Relaxed structures from a DFT study of the reaction N-H* + SiH2Cl2 → N-SiH2Cl* + HCl (first ligand exchange) on Si(100)-(2×1), with one NH2 and one H on each dimer, and every NH2 on the same side of the row

They can include metastable forms and reference structures, such as a clean host or a free molecule. Learned potentials proposed many of the starting structures, and made any amorphous part.

A slab (Cl2H30N4Si57), relaxed in r2SCAN+rVV10 with the first 32 atoms held:
93
Lattice="10.8715 0 0 0 10.8715 0 0 0 27.5" pbc="T T F"
H 0.806 0.806 6.005
H 6.239 0.804 6
H 1.912 1.912 6.005
H 7.35 1.914 6
H 3.524 3.524 6.005
H 8.957 3.522 6
H 4.63 4.63 6.005
H 10.068 4.632 6
H 0.804 6.239 6
H 6.242 6.242 6.005
H 7.348 7.348 6.005
H 1.914 7.35 6
H 3.522 8.957 6
H 8.959 8.959 6.005
H 4.632 10.068 6
H 10.066 10.066 6.005
Si 0 0 6.928
Si 5.436 0 6.928
Si 2.718 2.718 6.928
Si 8.154 2.718 6.928
Si 0 5.436 6.928
Si 5.436 5.436 6.928
Si 2.718 8.154 6.928
Si 8.154 8.154 6.928
Si 4.077 1.359 8.287
Si 9.513 1.359 8.287
Si 1.359 4.077 8.287
Si 6.795 4.077 8.287
Si 4.077 6.795 8.287
Si 9.513 6.795 8.287
Si 1.359 9.513 8.287
Si 6.795 9.513 8.287
Si 8.136 0.024 9.645
Si 5.462 2.702 9.643
Si 10.848 2.736 9.645
Si 8.178 5.402 9.639
Si 2.695 5.463 9.645
Si 0.029 8.136 9.646
Si 5.406 8.178 9.64
Si 2.728 10.85 9.644
Si 1.35 1.356 10.934
Si 4.082 4.085 10.917
Si 6.785 6.78 10.898
Si 9.53 9.528 10.926
Si 6.806 1.368 11.078
Si 9.513 4.068 11.084
Si 1.362 6.8 11.089
Si 4.059 9.509 11.076
Si 2.735 2.712 12.221
Si 5.433 5.444 12.249
Si 8.176 8.118 12.184
Si 10.869 0.011 12.291
Si 5.422 0.012 12.441
Si 8.163 2.713 12.504
Si 0.016 5.414 12.47
Si 2.712 8.16 12.508
Si 6.848 9.407 13.612
Si 3.999 1.422 13.717
Si 1.452 3.981 13.702
Si 6.718 4.153 13.731
Si 9.447 6.847 13.696
Si 9.605 1.321 13.811
Si 4.151 6.729 13.758
Si 1.293 9.601 13.782
Si 8.641 10.295 14.822
Si 4.923 3.216 14.932
Si 7.663 5.94 14.936
Si 5.984 7.669 14.941
Si 10.359 8.616 14.948
Si 2.23 0.527 14.999
Si 3.22 4.935 14.978
Si 0.54 2.26 15.057
H 2.747 0.139 16.343
H 5.308 2.826 16.327
H 8.035 5.592 16.341
H 10.639 8.196 16.349
H 0.321 4.1 16.432
N 0.206 3.097 16.534
N 7.919 10.55 16.545
H 7.37 0.534 16.616
N 2.913 5.417 16.616
N 5.8 8.297 16.587
H 4.982 8.886 16.715
H 2.4 6.272 16.783
H 7.303 9.753 16.792
H 8.74 10.648 17.185
Cl 10.755 0.209 17.319
H 2.624 4.713 17.283
H 5.766 7.581 17.305
H 8.87 2.264 17.916
Si 10.267 2.743 18.021
Cl 9.927 4.761 18.645
H 0.165 2.259 19.173

A slab (Cl2H30N4Si57), relaxed in r2SCAN+rVV10 with the first 32 atoms held:
93
Lattice="10.8715 0 0 0 10.8715 0 0 0 27.5" pbc="T T F"
H 0.806 0.806 6.005
H 6.239 0.804 6
H 1.912 1.912 6.005
H 7.35 1.914 6
H 3.524 3.524 6.005
H 8.957 3.522 6
H 4.63 4.63 6.005
H 10.068 4.632 6
H 0.804 6.239 6
H 6.242 6.242 6.005
H 7.348 7.348 6.005
H 1.914 7.35 6
H 3.522 8.957 6
H 8.959 8.959 6.005
H 4.632 10.068 6
H 10.066 10.066 6.005
Si 0 0 6.928
Si 5.436 0 6.928
Si 2.718 2.718 6.928
Si 8.154 2.718 6.928
Si 0 5.436 6.928
Si 5.436 5.436 6.928
Si 2.718 8.154 6.928
Si 8.154 8.154 6.928
Si 4.077 1.359 8.287
Si 9.513 1.359 8.287
Si 1.359 4.077 8.287
Si 6.795 4.077 8.287
Si 4.077 6.795 8.287
Si 9.513 6.795 8.287
Si 1.359 9.513 8.287
Si 6.795 9.513 8.287
Si 8.133 0.026 9.642
Si 5.454 2.706 9.649
Si 10.846 2.74 9.647
Si 8.18 5.402 9.64
Si 2.697 5.454 9.644
Si 0.028 8.128 9.642
Si 5.415 8.175 9.639
Si 2.73 10.858 9.643
Si 1.352 1.366 10.934
Si 4.074 4.085 10.939
Si 6.787 6.774 10.905
Si 9.529 9.525 10.912
Si 6.818 1.386 11.076
Si 9.503 4.062 11.092
Si 1.351 6.776 11.081
Si 4.073 9.518 11.063
Si 8.18 8.122 12.185
Si 10.849 0.027 12.265
Si 2.705 2.73 12.257
Si 5.453 5.427 12.262
Si 5.439 0.03 12.432
Si 8.155 2.726 12.533
Si 0.003 5.397 12.49
Si 2.727 8.138 12.451
Si 6.859 9.425 13.61
Si 4.032 1.448 13.711
Si 4.152 6.736 13.722
Si 9.424 6.829 13.708
Si 1.303 9.569 13.68
Si 9.595 1.326 13.828
Si 1.424 3.992 13.785
Si 6.716 4.15 13.795
Si 8.687 10.272 14.802
Si 2.268 0.457 14.89
Si 5.952 7.711 14.923
Si 10.399 8.605 14.888
Si 4.896 3.243 14.976
Si 3.221 4.975 14.985
Si 7.62 5.979 14.968
Si 0.573 2.152 15.05
Cl 8.187 2.661 16.248
H 2.65 0.063 16.29
H 10.705 8.3 16.325
H 5.186 2.852 16.385
H 7.971 5.72 16.393
N 5.727 8.392 16.545
N 2.978 5.544 16.605
H 4.94 9.033 16.6
N 8.087 10.528 16.576
H 7.853 0.678 16.668
H 2.449 6.399 16.712
N 0.424 2.356 16.774
H 7.282 9.909 16.77
H 10.083 4.726 17.065
H 1.212 1.948 17.265
H 2.669 4.888 17.314
H 5.587 7.694 17.268
H 8.814 10.336 17.262
Si 10.448 3.483 17.765
H 9.477 2.95 18.73
Cl 1.098 4.107 19.116

A slab (Cl2H30N4Si57), relaxed in r2SCAN+rVV10 with the first 32 atoms held:
93
Lattice="10.8715 0 0 0 10.8715 0 0 0 27.5" pbc="T T F"
H 0.806 0.806 6.005
H 6.239 0.804 6
H 1.912 1.912 6.005
H 7.35 1.914 6
H 3.524 3.524 6.005
H 8.957 3.522 6
H 4.63 4.63 6.005
H 10.068 4.632 6
H 0.804 6.239 6
H 6.242 6.242 6.005
H 7.348 7.348 6.005
H 1.914 7.35 6
H 3.522 8.957 6
H 8.959 8.959 6.005
H 4.632 10.068 6
H 10.066 10.066 6.005
Si 0 0 6.928
Si 5.436 0 6.928
Si 2.718 2.718 6.928
Si 8.154 2.718 6.928
Si 0 5.436 6.928
Si 5.436 5.436 6.928
Si 2.718 8.154 6.928
Si 8.154 8.154 6.928
Si 4.077 1.359 8.287
Si 9.513 1.359 8.287
Si 1.359 4.077 8.287
Si 6.795 4.077 8.287
Si 4.077 6.795 8.287
Si 9.513 6.795 8.287
Si 1.359 9.513 8.287
Si 6.795 9.513 8.287
Si 8.126 0.026 9.638
Si 5.45 2.706 9.647
Si 10.852 2.741 9.648
Si 8.185 5.404 9.639
Si 2.697 5.453 9.647
Si 0.033 8.121 9.641
Si 5.41 8.181 9.641
Si 2.73 10.858 9.647
Si 1.361 1.374 10.941
Si 4.066 4.075 10.943
Si 6.79 6.779 10.896
Si 9.518 9.512 10.894
Si 6.795 1.372 11.075
Si 9.526 4.081 11.091
Si 1.36 6.778 11.089
Si 4.064 9.515 11.074
Si 5.439 5.445 12.24
Si 8.181 8.119 12.186
Si 10.86 10.865 12.229
Si 2.712 2.726 12.289
Si 5.417 0.023 12.456
Si 8.155 2.729 12.48
Si 0.03 5.406 12.516
Si 2.72 8.141 12.474
Si 6.863 9.419 13.611
Si 9.616 1.323 13.728
Si 6.716 4.155 13.725
Si 4.166 6.737 13.737
Si 9.444 6.855 13.717
Si 1.289 9.588 13.699
Si 4.01 1.432 13.766
Si 1.458 4.001 13.825
Si 8.657 10.334 14.804
Si 7.649 5.948 14.939
Si 5.979 7.691 14.941
Si 10.374 8.651 14.924
Si 2.223 0.464 14.962
Si 4.946 3.235 14.978
Si 3.268 4.982 15.034
Si 0.52 2.185 15.051
H 5.427 2.851 16.338
H 8.023 5.591 16.342
H 2.612 10.786 16.29
H 7.196 0.528 16.421
H 10.692 8.332 16.35
N 7.898 10.663 16.499
N 10.763 2.449 16.635
N 3.052 5.607 16.628
N 5.782 8.331 16.574
H 9.76 2.58 16.678
H 2.591 6.5 16.731
H 5.017 8.991 16.677
H 7.381 9.821 16.805
H 8.532 0.125 17.275
H 2.745 4.949 17.336
H 5.661 7.623 17.292
Cl 2.667 2.527 17.562
Si 0.546 1.926 18.159
H 0.969 0.523 18.313
Cl 9.232 1.245 18.837
H 0.553 2.847 19.302

A slab (Cl2H30N4Si57), relaxed in r2SCAN+rVV10 with the first 32 atoms held:
93
Lattice="10.8715 0 0 0 10.8715 0 0 0 27.5" pbc="T T F"
H 0.806 0.806 6.006
H 6.239 0.804 6
H 1.912 1.912 6.006
H 7.35 1.914 6
H 3.524 3.524 6.006
H 8.957 3.522 6
H 4.63 4.63 6.006
H 10.068 4.632 6
H 0.804 6.239 6
H 6.242 6.242 6.006
H 7.348 7.348 6.006
H 1.914 7.35 6
H 3.522 8.957 6
H 8.959 8.959 6.006
H 4.632 10.068 6
H 10.066 10.066 6.006
Si 0 0 6.928
Si 5.436 0 6.928
Si 2.718 2.718 6.928
Si 8.154 2.718 6.928
Si 0 5.436 6.928
Si 5.436 5.436 6.928
Si 2.718 8.154 6.928
Si 8.154 8.154 6.928
Si 4.077 1.359 8.287
Si 9.513 1.359 8.287
Si 1.359 4.077 8.287
Si 6.795 4.077 8.287
Si 4.077 6.795 8.287
Si 9.513 6.795 8.287
Si 1.359 9.513 8.287
Si 6.795 9.513 8.287
Si 8.129 0.024 9.642
Si 5.454 2.696 9.645
Si 10.85 2.743 9.645
Si 8.179 5.415 9.643
Si 2.695 5.457 9.644
Si 0.023 8.127 9.643
Si 5.414 8.178 9.644
Si 2.742 10.853 9.644
Si 1.365 1.367 10.922
Si 4.073 4.077 10.925
Si 6.799 6.798 10.918
Si 9.508 9.508 10.912
Si 6.792 1.359 11.08
Si 9.517 4.081 11.085
Si 1.356 6.786 11.083
Si 4.078 9.516 11.081
Si 5.445 5.433 12.23
Si 8.156 8.154 12.243
Si 0.005 10.862 12.216
Si 2.717 2.724 12.258
Si 8.156 2.717 12.472
Si 0.008 5.426 12.499
Si 2.724 8.141 12.468
Si 5.443 10.868 12.485
Si 9.598 1.283 13.696
Si 4.013 1.432 13.733
Si 6.727 4.149 13.723
Si 4.174 6.731 13.712
Si 9.439 6.865 13.732
Si 6.884 9.45 13.738
Si 1.284 9.57 13.701
Si 1.45 4.013 13.772
Si 2.209 0.483 14.911
Si 4.937 3.23 14.95
Si 7.638 5.945 14.943
Si 10.366 8.665 14.938
Si 0.495 2.205 14.96
Si 3.259 4.974 14.988
Si 5.948 7.675 14.976
Si 8.681 10.396 14.967
H 2.601 0.041 16.289
H 5.342 2.854 16.341
H 8.018 5.561 16.34
H 10.756 8.296 16.337
N 8.41 0.063 16.608
N 0.07 2.608 16.617
N 3.012 5.563 16.604
N 5.63 8.165 16.611
H 7.763 0.836 16.715
H 2.546 6.455 16.701
H 10.676 3.57 16.792
H 5.213 9.074 16.757
H 10.243 1.994 17.027
H 2.753 2.563 16.972
H 5.185 7.485 17.215
H 2.692 4.936 17.33
H 8.155 10.214 17.273
H 1.343 0.945 18.331
Si 2.293 2.058 18.273
Cl 4.017 1.35 19.172
Cl 1.631 3.639 19.412

A slab (ClH29N4Si57), relaxed in r2SCAN+rVV10 with the first 32 atoms held:
91
Lattice="10.8715 0 0 0 10.8715 0 0 0 27.5" pbc="T T F"
H 0.806 0.806 6.005
H 6.239 0.804 6
H 1.912 1.912 6.005
H 7.35 1.914 6
H 3.524 3.524 6.005
H 8.957 3.522 6
H 4.63 4.63 6.005
H 10.068 4.632 6
H 0.804 6.239 6
H 6.242 6.242 6.005
H 7.348 7.348 6.005
H 1.914 7.35 6
H 3.522 8.957 6
H 8.959 8.959 6.005
H 4.632 10.068 6
H 10.066 10.066 6.005
Si 0 0 6.928
Si 5.436 0 6.928
Si 2.718 2.718 6.928
Si 8.154 2.718 6.928
Si 0 5.436 6.928
Si 5.436 5.436 6.928
Si 2.718 8.154 6.928
Si 8.154 8.154 6.928
Si 4.077 1.359 8.287
Si 9.513 1.359 8.287
Si 1.359 4.077 8.287
Si 6.795 4.077 8.287
Si 4.077 6.795 8.287
Si 9.513 6.795 8.287
Si 1.359 9.513 8.287
Si 6.795 9.513 8.287
Si 8.128 0.023 9.643
Si 5.449 2.695 9.644
Si 10.85 2.742 9.644
Si 8.182 5.416 9.642
Si 2.694 5.458 9.645
Si 0.021 8.124 9.64
Si 5.414 8.178 9.645
Si 2.745 10.854 9.643
Si 1.368 1.368 10.922
Si 4.064 4.07 10.928
Si 6.802 6.799 10.918
Si 9.505 9.499 10.911
Si 6.785 1.358 11.077
Si 9.52 4.084 11.083
Si 1.356 6.792 11.083
Si 4.081 9.52 11.082
Si 5.456 5.417 12.217
Si 0.021 10.841 12.201
Si 2.703 2.728 12.276
Si 8.15 8.158 12.256
Si 5.438 0.002 12.495
Si 8.152 2.716 12.458
Si 0.01 5.432 12.499
Si 2.722 8.152 12.468
Si 9.597 1.266 13.644
Si 3.999 1.431 13.744
Si 6.738 4.146 13.724
Si 4.171 6.717 13.675
Si 9.44 6.863 13.733
Si 1.302 9.587 13.723
Si 1.435 4.026 13.797
Si 6.871 9.45 13.76
Si 0.448 2.204 14.936
Si 4.943 3.227 14.943
Si 7.635 5.954 14.936
Si 10.376 8.661 14.931
Si 8.699 10.394 14.949
Si 2.194 0.518 14.953
Si 3.279 4.975 14.98
Si 5.903 7.663 14.956
H 5.325 2.859 16.344
H 8.006 5.572 16.336
H 10.741 8.306 16.342
H 2.545 0.14 16.356
N 10.622 2.538 16.506
N 5.277 8.118 16.505
N 8.481 0.077 16.602
N 3.107 5.573 16.608
H 0.125 5.101 16.741
H 2.474 6.355 16.727
H 7.71 0.714 16.769
H 10.04 1.761 16.826
H 4.752 7.4 16.992
H 5.855 8.642 17.145
H 2.921 4.899 17.342
H 8.487 10.243 17.327
Si 10.691 3.887 17.528
H 9.448 4.007 18.315
Cl 1.333 3.748 18.957

A slab (ClH29N4Si57), relaxed in r2SCAN+rVV10 with the first 32 atoms held:
91
Lattice="10.8715 0 0 0 10.8715 0 0 0 27.5" pbc="T T F"
H 0.806 0.806 6.005
H 6.239 0.804 6
H 1.912 1.912 6.005
H 7.35 1.914 6
H 3.524 3.524 6.005
H 8.957 3.522 6
H 4.63 4.63 6.005
H 10.068 4.632 6
H 0.804 6.239 6
H 6.242 6.242 6.005
H 7.348 7.348 6.005
H 1.914 7.35 6
H 3.522 8.957 6
H 8.959 8.959 6.005
H 4.632 10.068 6
H 10.066 10.066 6.005
Si 0 0 6.928
Si 5.436 0 6.928
Si 2.718 2.718 6.928
Si 8.154 2.718 6.928
Si 0 5.436 6.928
Si 5.436 5.436 6.928
Si 2.718 8.154 6.928
Si 8.154 8.154 6.928
Si 4.077 1.359 8.287
Si 9.513 1.359 8.287
Si 1.359 4.077 8.287
Si 6.795 4.077 8.287
Si 4.077 6.795 8.287
Si 9.513 6.795 8.287
Si 1.359 9.513 8.287
Si 6.795 9.513 8.287
Si 8.131 0.022 9.641
Si 5.447 2.698 9.645
Si 10.851 2.744 9.646
Si 8.183 5.415 9.642
Si 2.692 5.457 9.646
Si 0.023 8.122 9.64
Si 5.414 8.177 9.643
Si 2.742 10.856 9.643
Si 1.368 1.372 10.925
Si 4.061 4.072 10.932
Si 6.803 6.797 10.914
Si 9.509 9.5 10.908
Si 6.791 1.361 11.072
Si 9.525 4.089 11.086
Si 1.351 6.784 11.088
Si 4.074 9.514 11.077
Si 5.449 5.427 12.218
Si 8.158 8.15 12.246
Si 0.019 10.846 12.203
Si 2.698 2.735 12.284
Si 8.157 2.724 12.457
Si 0.009 5.43 12.522
Si 2.719 8.143 12.466
Si 5.441 10.869 12.474
Si 9.598 1.273 13.651
Si 4.012 1.425 13.726
Si 6.738 4.153 13.716
Si 4.174 6.728 13.687
Si 6.874 9.448 13.728
Si 1.292 9.575 13.716
Si 1.434 4.02 13.83
Si 9.434 6.87 13.751
Si 2.216 0.497 14.925
Si 4.953 3.216 14.929
Si 7.626 5.951 14.95
Si 10.361 8.678 14.946
Si 8.673 10.406 14.938
Si 0.466 2.169 14.957
Si 3.3 4.969 14.985
Si 5.934 7.673 14.96
H 2.575 0.117 16.33
H 5.337 2.844 16.331
H 7.967 5.567 16.351
H 10.736 8.334 16.354
N 8.381 0.13 16.567
H 7.637 0.817 16.634
N 10.697 2.384 16.572
N 3.191 5.542 16.628
N 5.576 8.157 16.592
H 5.13 9.058 16.706
H 9.937 1.729 16.773
H 2.516 6.28 16.793
H 5.075 7.466 17.14
H 3.059 4.838 17.343
H 8.207 10.287 17.265
Cl 10.767 5.336 17.646
Si 0.348 3.326 17.878
H 1.823 3.289 18.018
H 10.553 2.876 19.117

A slab (ClH29N4Si57), relaxed in r2SCAN+rVV10 with the first 32 atoms held:
91
Lattice="10.8715 0 0 0 10.8715 0 0 0 27.5" pbc="T T F"
H 0.806 0.806 6.005
H 6.239 0.804 6
H 1.912 1.912 6.005
H 7.35 1.914 6
H 3.524 3.524 6.005
H 8.957 3.522 6
H 4.63 4.63 6.005
H 10.068 4.632 6
H 0.804 6.239 6
H 6.242 6.242 6.005
H 7.348 7.348 6.005
H 1.914 7.35 6
H 3.522 8.957 6
H 8.959 8.959 6.005
H 4.632 10.068 6
H 10.066 10.066 6.005
Si 0 0 6.928
Si 5.436 0 6.928
Si 2.718 2.718 6.928
Si 8.154 2.718 6.928
Si 0 5.436 6.928
Si 5.436 5.436 6.928
Si 2.718 8.154 6.928
Si 8.154 8.154 6.928
Si 4.077 1.359 8.287
Si 9.513 1.359 8.287
Si 1.359 4.077 8.287
Si 6.795 4.077 8.287
Si 4.077 6.795 8.287
Si 9.513 6.795 8.287
Si 1.359 9.513 8.287
Si 6.795 9.513 8.287
Si 8.13 0.024 9.644
Si 5.458 2.697 9.643
Si 10.848 2.74 9.644
Si 8.178 5.411 9.643
Si 2.695 5.46 9.644
Si 0.024 8.13 9.642
Si 5.413 8.176 9.642
Si 2.738 10.851 9.645
Si 1.356 1.361 10.925
Si 4.077 4.078 10.92
Si 6.795 6.792 10.916
Si 9.513 9.511 10.916
Si 6.795 1.363 11.083
Si 9.514 4.075 11.083
Si 1.357 6.794 11.083
Si 4.076 9.513 11.078
Si 2.72 2.721 12.24
Si 5.441 5.433 12.237
Si 8.163 8.142 12.229
Si 0 10.865 12.24
Si 8.159 2.716 12.486
Si 0.006 5.427 12.483
Si 2.725 8.149 12.478
Si 5.437 10.87 12.476
Si 9.581 1.272 13.733
Si 4.009 1.434 13.724
Si 1.45 4.014 13.738
Si 6.726 4.151 13.731
Si 4.165 6.728 13.724
Si 9.448 6.864 13.724
Si 6.88 9.438 13.705
Si 1.287 9.576 13.722
Si 2.216 0.501 14.933
Si 0.501 2.218 14.945
Si 4.935 3.221 14.946
Si 7.646 5.951 14.941
Si 10.361 8.663 14.934
Si 3.253 4.949 14.976
Si 5.952 7.676 14.964
Si 8.632 10.37 14.975
H 2.608 0.11 16.323
H 5.302 2.848 16.347
H 8.023 5.574 16.341
H 10.745 8.275 16.329
N 8.047 10.816 16.544
N 0.021 2.646 16.583
N 3.005 5.452 16.627
N 5.647 8.215 16.597
H 9.998 3.117 16.655
H 5.069 9.043 16.679
H 2.38 6.231 16.785
H 7.456 10.121 16.987
H 8.729 0.281 17.212
H 5.288 7.51 17.229
H 2.82 4.729 17.31
H 2.21 2.232 17.94
Si 0.737 2.187 18.053
Cl 0.276 0.238 18.593
H 0.235 3.05 19.142

A slab (ClH29N4Si57), relaxed in r2SCAN+rVV10 with the first 32 atoms held:
91
Lattice="10.8715 0 0 0 10.8715 0 0 0 27.5" pbc="T T F"
H 0.806 0.806 6.006
H 6.239 0.804 6
H 1.912 1.912 6.006
H 7.35 1.914 6
H 3.524 3.524 6.006
H 8.957 3.522 6
H 4.63 4.63 6.006
H 10.068 4.632 6
H 0.804 6.239 6
H 6.242 6.242 6.006
H 7.348 7.348 6.006
H 1.914 7.35 6
H 3.522 8.957 6
H 8.959 8.959 6.006
H 4.632 10.068 6
H 10.066 10.066 6.006
Si 0 0 6.928
Si 5.436 0 6.928
Si 2.718 2.718 6.928
Si 8.154 2.718 6.928
Si 0 5.436 6.928
Si 5.436 5.436 6.928
Si 2.718 8.154 6.928
Si 8.154 8.154 6.928
Si 4.077 1.359 8.287
Si 9.513 1.359 8.287
Si 1.359 4.077 8.287
Si 6.795 4.077 8.287
Si 4.077 6.795 8.287
Si 9.513 6.795 8.287
Si 1.359 9.513 8.287
Si 6.795 9.513 8.287
Si 8.129 0.023 9.643
Si 5.448 2.698 9.645
Si 10.851 2.743 9.645
Si 8.182 5.416 9.642
Si 2.694 5.458 9.647
Si 0.024 8.122 9.639
Si 5.414 8.178 9.644
Si 2.743 10.855 9.644
Si 1.369 1.37 10.923
Si 4.065 4.074 10.933
Si 6.801 6.797 10.916
Si 9.509 9.499 10.906
Si 6.786 1.36 11.076
Si 9.522 4.086 11.083
Si 1.356 6.791 11.087
Si 4.076 9.516 11.081
Si 5.451 5.427 12.225
Si 8.155 8.154 12.244
Si 0.02 10.843 12.201
Si 2.702 2.731 12.278
Si 8.154 2.719 12.457
Si 0.01 5.432 12.506
Si 2.724 8.148 12.475
Si 5.436 10.87 12.485
Si 9.599 1.269 13.645
Si 4.001 1.428 13.739
Si 6.736 4.147 13.722
Si 4.18 6.73 13.698
Si 9.439 6.869 13.736
Si 6.879 9.45 13.737
Si 1.295 9.584 13.723
Si 1.439 4.029 13.805
Si 2.193 0.517 14.945
Si 0.448 2.206 14.94
Si 4.946 3.219 14.939
Si 7.641 5.944 14.945
Si 10.365 8.67 14.939
Si 8.685 10.403 14.944
Si 3.29 4.973 14.988
Si 5.948 7.669 14.97
H 2.555 0.132 16.347
H 5.332 2.846 16.339
H 8.014 5.562 16.343
H 10.738 8.31 16.345
N 10.627 2.534 16.513
N 8.423 0.109 16.58
N 3.141 5.548 16.622
N 5.61 8.15 16.607
H 7.742 0.855 16.665
H 5.158 9.046 16.733
H 10.062 1.75 16.846
H 0.148 5.089 16.753
H 2.577 6.377 16.761
H 5.143 7.456 17.178
H 8.195 10.267 17.263
H 2.921 4.879 17.35
Si 10.713 3.877 17.542
H 9.475 4.003 18.337
Cl 1.363 3.714 18.957

A slab (ClH29N4Si57), relaxed in r2SCAN+rVV10 with the first 32 atoms held:
91
Lattice="10.8715 0 0 0 10.8715 0 0 0 27.5" pbc="T T F"
H 0.806 0.806 6.005
H 6.239 0.804 6
H 1.912 1.912 6.005
H 7.35 1.914 6
H 3.524 3.524 6.005
H 8.957 3.522 6
H 4.63 4.63 6.005
H 10.068 4.632 6
H 0.804 6.239 6
H 6.242 6.242 6.005
H 7.348 7.348 6.005
H 1.914 7.35 6
H 3.522 8.957 6
H 8.959 8.959 6.005
H 4.632 10.068 6
H 10.066 10.066 6.005
Si 0 0 6.928
Si 5.436 0 6.928
Si 2.718 2.718 6.928
Si 8.154 2.718 6.928
Si 0 5.436 6.928
Si 5.436 5.436 6.928
Si 2.718 8.154 6.928
Si 8.154 8.154 6.928
Si 4.077 1.359 8.287
Si 9.513 1.359 8.287
Si 1.359 4.077 8.287
Si 6.795 4.077 8.287
Si 4.077 6.795 8.287
Si 9.513 6.795 8.287
Si 1.359 9.513 8.287
Si 6.795 9.513 8.287
Si 8.131 0.023 9.643
Si 5.458 2.696 9.642
Si 10.848 2.741 9.644
Si 8.176 5.413 9.644
Si 2.694 5.46 9.644
Si 0.023 8.13 9.642
Si 5.413 8.176 9.644
Si 2.74 10.85 9.644
Si 1.359 1.361 10.921
Si 4.078 4.08 10.918
Si 6.795 6.794 10.92
Si 9.512 9.51 10.916
Si 6.793 1.359 11.081
Si 9.514 4.078 11.083
Si 1.358 6.795 11.083
Si 4.074 9.512 11.082
Si 2.721 2.722 12.236
Si 5.438 5.434 12.239
Si 8.159 8.149 12.236
Si 0.003 10.864 12.234
Si 8.157 2.714 12.479
Si 0.007 5.43 12.484
Si 2.723 8.147 12.483
Si 5.44 10.865 12.478
Si 9.593 1.282 13.721
Si 4.009 1.433 13.717
Si 1.456 4.016 13.735
Si 6.726 4.147 13.726
Si 4.166 6.727 13.733
Si 9.444 6.865 13.727
Si 6.886 9.446 13.723
Si 1.285 9.579 13.726
Si 2.218 0.503 14.932
Si 0.508 2.224 14.945
Si 4.934 3.218 14.942
Si 7.644 5.945 14.939
Si 10.358 8.662 14.944
Si 3.252 4.948 14.987
Si 5.955 7.675 14.97
Si 8.663 10.389 14.979
H 2.627 0.118 16.319
H 5.315 2.833 16.338
H 8.025 5.565 16.337
H 10.743 8.28 16.34
N 8.324 0.005 16.611
N 0.061 2.683 16.578
N 2.996 5.436 16.636
N 5.655 8.182 16.61
H 10.513 3.6 16.668
H 5.154 9.054 16.724
H 7.948 0.933 16.753
H 2.417 6.249 16.799
H 5.246 7.486 17.222
H 7.831 10.213 17.195
H 2.77 4.713 17.309
H 0.5 0.426 17.813
Si 0.437 1.88 18.03
Cl 2.324 2.428 18.731
H 10.362 2.275 19.093
